Relaxed surfaces of Cs2TeAs4Sb2 (P-1)

Miller indices refer to the conventional cell with roughly a = 8.3 Å, b = 8.7 Å, c = 11.6 Å, alpha = 87.3°, beta = 85.4°, gamma = 58.0°. A slab's termination, or an adsorbate's site, needn't be the most stable one. Unless it was free, the lattice is the bulk crystal's, which may come from another functional.

A (1-10) slab (24 As, 12 Cs, 12 Sb and 6 Te atoms), relaxed in r2SCAN+rVV10 with the first 18 atoms held:
54
Lattice="11.3874 0 0 -1.4525 14.9417 0 0 0 29.5604" pbc="T T F"
As 1.921 5.933 13.11
As 0.783 13.631 13.196
As 6.651 2.226 13.51
Sb 0.167 11.107 13.915
As 2.971 14.069 13.922
Sb 10.424 1.849 14.13
Te 7.247 4.739 14.294
Cs 6.612 12.689 14.47
Cs 4.86 7.615 14.78
Cs 10.554 7.615 14.78
Cs 3.108 2.542 15.09
Te 2.474 10.492 15.267
Sb -0.703 13.381 15.43
As 6.749 1.161 15.638
Sb 9.554 4.124 15.645
As 3.07 13.005 16.051
As 8.937 1.599 16.364
As 7.8 9.297 16.45
As 8.223 8.917 8.484
As 1.76 6.226 9.02
As 6.189 9.601 9.467
Sb 1.022 3.712 9.579
As 3.958 6.416 9.827
Te 6.746 12.228 10.054
Sb 9.891 9.295 10.354
Cs 7.581 5.703 10.475
Cs -0.003 0.241 10.551
Cs 5.712 0.057 10.697
Te 3.134 2.846 11.081
Sb 0.203 5.923 11.213
Cs 2.561 9.479 11.203
Sb 8.991 11.779 11.533
As 6.161 8.904 11.754
As 3.903 5.345 11.937
As 8.629 1.668 12.334
As 8.311 9.363 12.549
As 1.409 5.867 17.012
As 1.091 13.562 17.227
As 5.818 9.885 17.623
As 3.559 6.326 17.807
Sb 0.729 3.452 18.028
Sb 9.517 9.307 18.347
Cs 7.159 5.751 18.357
Te 6.586 12.384 18.479
Cs 5.461 0.232 18.864
Cs 11.176 0.048 19.009
Cs 2.139 9.527 19.085
Sb -0.171 5.935 19.207
Te 2.974 3.002 19.506
As 5.762 8.815 19.733
Sb 8.698 11.518 19.982
As 3.531 5.629 20.093
As 7.961 9.004 20.54
As 1.498 6.313 21.076

A (1-11) slab (24 As, 12 Cs, 12 Sb and 6 Te atoms), relaxed in r2SCAN+rVV10 with the first 25 atoms held:
54
Lattice="13.654 0 0 -6.4434 13.167 0 0 0 31.01" pbc="T T F"
Te 9.16 6.617 12.776
Sb 1.339 1.471 13.178
As -2.395 8.253 13.224
Cs 4.852 6.076 13.551
As -1.555 3.9 13.878
Sb 8.365 10.681 13.924
Te 0.544 5.536 14.325
Cs 4.541 12.439 14.443
Sb 2.393 3.571 14.822
As -3.264 9.565 15.003
As 8.775 2.45 15.133
As 6.62 3.375 15.217
Cs 0.451 9.114 15.505
As 0.726 1.687 15.793
As 12.225 2.612 15.877
As 4.166 8.664 16.007
Sb 4.952 1.491 16.188
Cs 10.015 5.79 16.567
Te 0.358 12.693 16.685
As 8.901 1.162 17.132
Sb 6.191 7.548 17.086
Cs -3.95 12.153 17.459
Sb 6.007 3.59 17.832
As 3.297 9.976 17.786
Te 5.397 11.612 18.234
As 1.683 9.457 8.422
Cs 0.109 0.125 9.583
Sb 3.688 8.423 9.578
As 0.941 11.061 9.986
Te 3.181 12.665 10.123
Cs 0.024 6.945 10.705
Sb 4.951 10.702 10.815
As -2.509 9.506 11.189
As -4.632 10.478 11.288
Cs 9.28 2.954 11.677
As -0.677 2.585 12.097
Sb 7.347 8.592 12.235
As 3.264 9.08 12.178
As 1.204 10.183 12.189
Cs -1.458 12.471 12.982
Cs 2.328 5.773 18.184
As -0.51 8.028 18.641
As -2.641 8.996 18.819
Sb 7.211 9.627 18.782
As 8.036 2.498 18.889
Cs 11.576 1.946 19.573
As 5.547 7.723 19.721
As 3.438 8.747 19.812
Sb 9.458 7.242 20.256
Cs 0.747 11.166 20.331
Te -2.224 5.422 20.726
As -0.106 7.078 20.805
Sb -2.943 9.552 21.445
As -0.813 8.613 22.457
